Relaxed surfaces of SnTiCo2 (Fm-3m)

Miller indices refer to the conventional cell with roughly a = 6.0 Å. A slab's termination, or an adsorbate's site, needn't be the most stable one. Unless it was free, the lattice is the bulk crystal's, which may come from another functional.

A (110) slab (10 Co, 5 Sn and 5 Ti atoms, net moment 4.7 μB), relaxed in PBEsol:
20
Lattice="4.247 0 0 0 6.0061 0 0 0 23.194" pbc="T T F"
Sn 0 0 7.123
Ti 0 3.003 7.441
Co 2.123 1.434 7.551
Co 2.123 4.572 7.551
Ti 2.123 0 9.431
Co 0 1.507 9.438
Co 0 4.499 9.438
Sn 2.123 3.003 9.517
Sn 0 0 11.597
Co 2.123 1.503 11.597
Ti 0 3.003 11.597
Co 2.123 4.503 11.597
Sn 2.123 3.003 13.677
Ti 2.123 0 13.763
Co 0 1.507 13.756
Co 0 4.499 13.756
Co 2.123 1.434 15.643
Co 2.123 4.572 15.643
Ti 0 3.003 15.752
Sn 0 0 16.071

A (331) slab (32 Co, 16 Sn and 16 Ti atoms, net moment 12.8 μB), relaxed in PBEsol:
64
Lattice="8.494 0 0 2.1235 9.2561 0 0 0 25.7232" pbc="T T F"
Ti 4.245 2.699 7.672
Sn 6.378 9.007 7.827
Sn 2.119 9.195 7.923
Co 2.239 1.236 8.055
Co 6.262 1.233 8.06
Co 4.221 7.833 8.571
Co 8.522 7.813 8.594
Ti 6.365 6.335 8.836
Ti 2.121 6.381 8.795
Sn 1.976 3.489 9.158
Sn 6.514 3.478 9.17
Co 4.247 4.758 9.16
Co 8.489 5.042 9.282
Co 8.497 1.901 9.765
Co 4.244 1.963 9.761
Ti 2.137 0.471 10.111
Ti 6.356 0.484 10.113
Co 2.139 8.266 10.46
Co 6.351 8.254 10.484
Sn 4.242 6.785 10.825
Sn 8.495 6.872 10.9
Co 2.124 5.346 11.104
Co 6.367 5.343 11.13
Ti 4.249 3.878 11.434
Ti 8.492 3.892 11.417
Co 2.131 2.478 11.74
Co 6.363 2.477 11.752
Sn 4.24 0.992 12.205
Sn 8.5 1.008 12.174
Co 4.241 8.764 12.522
Co 8.499 8.819 12.537
Ti 2.145 7.31 12.86
Ti 6.349 7.305 12.863
Co 8.488 5.796 13.186
Co 4.253 5.851 13.201
Sn 2.13 4.367 13.518
Sn 6.364 4.35 13.549
Co 4.24 2.88 13.983
Co 8.501 2.882 13.971
Ti 2.121 1.48 14.289
Ti 6.372 1.467 14.306
Co 0.003 0.016 14.593
Co 4.246 0.013 14.619
Sn 8.493 7.743 14.823
Sn 4.252 7.83 14.899
Co 2.143 6.361 15.239
Co 6.355 6.348 15.263
Ti 4.233 4.887 15.612
Ti 8.508 4.875 15.611
Co 2.127 3.396 15.962
Co 6.368 3.458 15.958
Co 6.375 0.317 16.441
Co 2.124 0.6 16.563
Sn 4.394 1.87 16.565
Sn 8.351 1.88 16.554
Ti 6.373 8.234 16.929
Ti 2.129 8.28 16.887
Co 8.466 6.802 17.129
Co 4.273 6.782 17.152
Co 4.132 4.123 17.669
Co 8.602 4.126 17.663
Sn 6.375 5.42 17.8
Sn 2.116 5.608 17.896
Ti 2.125 2.659 18.051

A (111) slab (12 Co, 6 Sn and 6 Ti atoms, net moment 4.3 μB), relaxed in PBEsol:
24
Lattice="4.247 0 0 0 7.356 0 0 0 25.1029" pbc="T T F"
Ti 0 2.448 7.674
Co 2.123 1.335 8.481
Co 0 4.814 8.612
Sn 0 7.278 8.861
Sn 2.123 3.755 9.036
Co 0 2.404 9.954
Co 2.123 6.19 9.989
Ti 2.123 1.211 10.807
Ti 0 4.912 10.84
Co 0 0.004 11.592
Co 2.123 3.679 11.691
Sn 0 2.452 12.551
Sn 2.123 6.13 12.551
Co 2.123 1.225 13.412
Co 0 4.9 13.51
Ti 2.123 3.693 14.296
Ti 0 7.348 14.263
Co 0 2.5 15.148
Co 2.123 6.069 15.114
Sn 2.123 1.149 16.067
Sn 0 4.982 16.242
Co 0 0.09 16.491
Co 2.123 3.569 16.622
Ti 0 2.456 17.429

A (221) slab (22 Co, 11 Sn and 11 Ti atoms, net moment 7.2 μB), relaxed in PBEsol:
44
Lattice="4.247 0 0 0 12.7409 0 0 0 25.7112" pbc="T T F"
Sn 0 12.536 7.734
Co 2.123 1.13 7.779
Ti 2.123 6.374 8.124
Co 2.123 11.267 8.527
Sn 2.123 3.524 8.578
Co 0 5.014 8.616
Ti 0 9.909 8.915
Co 0 2.12 9.308
Co 2.123 8.491 9.452
Ti 2.123 0.677 9.81
Sn 0 7.173 9.845
Co 2.123 5.67 10.321
Co 0 11.963 10.368
Ti 0 4.235 10.787
Sn 2.123 10.607 10.915
Co 2.123 2.876 11.271
Co 0 9.212 11.424
Sn 0 1.426 11.781
Ti 2.123 7.771 11.901
Co 2.123 0.016 12.36
Co 0 6.392 12.37
Sn 2.123 4.955 12.856
Ti 0 11.325 12.856
Co 0 3.517 13.341
Co 2.123 9.894 13.351
Ti 2.123 2.138 13.81
Sn 0 8.484 13.93
Co 0 0.697 14.287
Co 2.123 7.033 14.44
Sn 2.123 12.043 14.796
Ti 0 5.675 14.925
Co 0 10.688 15.343
Co 2.123 4.239 15.39
Sn 0 2.737 15.866
Ti 2.123 9.233 15.901
Co 2.123 1.419 16.259
Co 0 7.79 16.404
Ti 0 0.001 16.796
Co 0 4.895 17.095
Sn 2.123 6.386 17.133
Co 2.123 11.384 17.184
Ti 2.123 3.536 17.587
Co 2.123 8.779 17.933
Sn 0 10.114 17.978
